Relaxed crystal structures

ZrBr (Pnma), relaxed in PBE:
{"group": "Pnma", "cell": {"a": 7.504, "b": 3.577, "c": 6.762}, "sites": [["Zr", "4c", 0.0206, 0.25, 0.168], ["Br", "4c", 0.2094, 0.25, 0.5607]]}

ZrBr (P4/nmm), relaxed in PBE:
{"group": "P4/nmm", "origin": 2, "cell": {"a": 3.298, "c": 9.999}, "sites": [["Zr", "2c", 0.25, 0.25, 0.1167], ["Br", "2c", 0.25, 0.25, 0.7074]]}

ZrBr (P21/m), relaxed in PBE:
{"group": "P2_1/m", "cell": {"a": 8.111, "b": 3.512, "c": 11.467, "beta": 89.07}, "sites": [["Zr", "2e", 0.8861, 0.25, 0.0766], ["Zr", "2e", 0.3677, 0.25, 0.0853], ["Zr", "2e", 0.8728, 0.25, 0.7661], ["Br", "2e", 0.3699, 0.25, 0.843], ["Br", "2e", 0.9043, 0.25, 0.3321], ["Br", "2e", 0.3453, 0.25, 0.3336]]}

ZrBr (P21/m), relaxed in PBE:
{"group": "P2_1/m", "cell": {"a": 8.228, "b": 3.503, "c": 14.237, "beta": 84.97}, "sites": [["Zr", "2e", 0.8775, 0.25, 0.0594], ["Zr", "2e", 0.3592, 0.25, 0.0696], ["Zr", "2e", 0.8966, 0.25, 0.808], ["Zr", "2e", 0.0536, 0.25, 0.4153], ["Br", "2e", 0.3885, 0.25, 0.875], ["Br", "2e", 0.8623, 0.25, 0.2631], ["Br", "2e", 0.3189, 0.25, 0.269], ["Br", "2e", 0.7433, 0.25, 0.5054]]}

ZrBr (R3m), relaxed in PBE:
{"group": "R3m", "cell": {"a": 3.468, "c": 48.237}, "sites": [["Zr", "3a", 0, 0, 0.7114], ["Zr", "3a", 0, 0, 0.4263], ["Zr", "3a", 0, 0, 0.5411], ["Br", "3a", 0, 0, 0.0047], ["Br", "3a", 0, 0, 0.1688], ["Br", "3a", 0, 0, 0.2466]]}

ZrBr (C2/m), relaxed in PBE:
{"group": "C2/m", "cell": {"a": 18.434, "b": 3.492, "c": 16.921, "beta": 130.03}, "sites": [["Zr", "4i", 0.004, 0, 0.0943], ["Zr", "4i", 0.6634, 0, 0.0887], ["Zr", "4i", 0.3334, 0, 0.0904], ["Zr", "4i", 0.1781, 0, 0.4121], ["Br", "4i", 0.6515, 0, 0.253], ["Br", "4i", 0.9757, 0, 0.2403], ["Br", "4i", 0.3063, 0, 0.2331], ["Br", "4i", 0.3639, 0, 0.4981]]}

ZrBr (C2/m), relaxed in PBE:
{"group": "C2/m", "cell": {"a": 18.483, "b": 3.533, "c": 15.065, "beta": 119.67}, "sites": [["Zr", "4i", 0.9791, 0, 0.0868], ["Zr", "4i", 0.6457, 0, 0.0881], ["Zr", "4i", 0.3142, 0, 0.0872], ["Zr", "4i", 0.2347, 0, 0.4153], ["Br", "4i", 0.6023, 0, 0.2476], ["Br", "4i", 0.9278, 0, 0.2311], ["Br", "4i", 0.2625, 0, 0.2353], ["Br", "4i", 0.1349, 0, 0.5004]]}

ZrBr (C2/m), relaxed in PBE:
{"group": "C2/m", "cell": {"a": 18.554, "b": 3.477, "c": 13.786, "beta": 110.22}, "sites": [["Zr", "4i", 0.1397, 0, 0.0928], ["Zr", "4i", 0.8034, 0, 0.0903], ["Zr", "4i", 0.4703, 0, 0.0893], ["Zr", "4i", 0.2077, 0, 0.4112], ["Br", "4i", 0.7344, 0, 0.2534], ["Br", "4i", 0.0633, 0, 0.2386], ["Br", "4i", 0.398, 0, 0.2354], ["Br", "4i", 0.3641, 0, 0.499]]}

ZrBr (C2/m), relaxed in PBE:
{"group": "C2/m", "cell": {"a": 18.049, "b": 3.439, "c": 14.771, "beta": 116.96}, "sites": [["Zr", "4i", 0.0897, 0, 0.094], ["Zr", "4i", 0.7569, 0, 0.0937], ["Zr", "4i", 0.4225, 0, 0.0902], ["Zr", "4i", 0.197, 0, 0.41], ["Br", "4i", 0.7069, 0, 0.2566], ["Br", "4i", 0.0335, 0, 0.2436], ["Br", "4i", 0.368, 0, 0.2394], ["Br", "4i", 0.3664, 0, 0.499]]}

ZrBr (C2/m), relaxed in PBE:
{"group": "C2/m", "cell": {"a": 17.811, "b": 3.58, "c": 16.669, "beta": 96}, "sites": [["Zr", "4i", 0.0678, 0, 0.0728], ["Zr", "4i", 0.7349, 0, 0.0729], ["Zr", "4i", 0.4028, 0, 0.0758], ["Zr", "4i", 0.9898, 0, 0.4016], ["Zr", "4i", 0.5995, 0, 0.4993], ["Br", "4i", 0.6341, 0, 0.1875], ["Br", "4i", 0.9687, 0, 0.1974], ["Br", "4i", 0.3003, 0, 0.1887], ["Br", "4i", 0.1428, 0, 0.3855], ["Br", "4i", 0.8336, 0, 0.3878]]}

ZrBr (C2/m), relaxed in PBE:
{"group": "C2/m", "cell": {"a": 18.096, "b": 3.412, "c": 18.048, "beta": 114.18}, "sites": [["Zr", "4i", 0.0851, 0, 0.0768], ["Zr", "4i", 0.7495, 0, 0.0745], ["Zr", "4i", 0.4188, 0, 0.0716], ["Zr", "4i", 0.1818, 0, 0.3397], ["Zr", "4i", 0.1817, 0, 0.5082], ["Br", "4i", 0.6928, 0, 0.2069], ["Br", "4i", 0.0223, 0, 0.1948], ["Br", "4i", 0.3556, 0, 0.1889], ["Br", "4i", 0.3478, 0, 0.3859], ["Br", "4i", 0.5744, 0, 0.3844]]}
